Crystal record: Ca4SrTe5 (R-3m)

Ca4SrTe5 was built from Ba4SrTe5 (R-3m; itself a constructed crystal) by replacing Ba by Ca.

r2SCAN: meta-GGA DFT (VASP), gave the structure
HSE06: hybrid DFT (VASP), at the r2SCAN geometry
PBEsol: plane-wave DFT (VASP), relaxed for itself
PET-MAD-S 1.6: machine-learned potential, relaxed for itself

Computing times, on virtual CPUs of a shared Intel Xeon server
Method | k-points | One run
r2SCAN (VASP) | 6×6×6 | 3.1 min on 6 CPUs
PBEsol (VASP) | 6×6×6 | 2.7 min on 2 CPUs
MVS (VASP) | 6×6×6 | 11 min on 2 CPUs
HSE06 (VASP) | 4×4×4 | 22 min on 16 CPUs
PET-MAD-S 1.6 | n/a | under 1 s on 1 CPU
One run is the wall time to compute the 10-atom cell from scratch, at fixed geometry with those k-points, plus any analysis of its bands, orbitals and charges, which differs between methods.

Spin-orbit coupling is left out of the properties listed below, though the crystal holds Te.

data_Ca4SrTe5
_symmetry_space_group_name_H-M 'R-3m'
_symmetry_Int_Tables_number 166
_cell_length_a 4.563
_cell_length_b 4.563
_cell_length_c 55.912
_cell_angle_alpha 90
_cell_angle_beta 90
_cell_angle_gamma 120
loop_
_atom_site_label
_atom_site_fract_x
_atom_site_fract_y
_atom_site_fract_z
Sr1 0 0 0
Te1 0 0 0.5
Te2 0 0 0.1012
Te3 0 0 0.2974
Ca1 0 0 0.1994
Ca2 0 0 0.4018

Sr has 6 Te at 3.31 Å; Ca has 6 Te at 3.20 to 3.21 Å.

At 0 K, PET-MAD-S 1.6 finds no imaginary vibration in a supercell of 40 atoms.

Property | r2SCAN | HSE06 | PBEsol | PET-MAD-S 1.6
Band gap (eV) | 1.98 | 2.35 | 1.37 | n/a
Formation energy (eV/atom) | −1.941 | n/a | −1.666 | −1.965
Volume per atom (Å³) | 33.61 | n/a | 32.21 | 33.51
Bulk modulus (GPa) | n/a | n/a | n/a | 40
Harmonic-mean electron mass (m_e) | 0.362 | n/a | 0.335 | n/a
Harmonic-mean hole mass (m_e) | 0.36 | n/a | 0.31 | n/a

In r2SCAN the gap is indirect; the valence edge is mainly Te p; the conduction edge is mainly Ca d.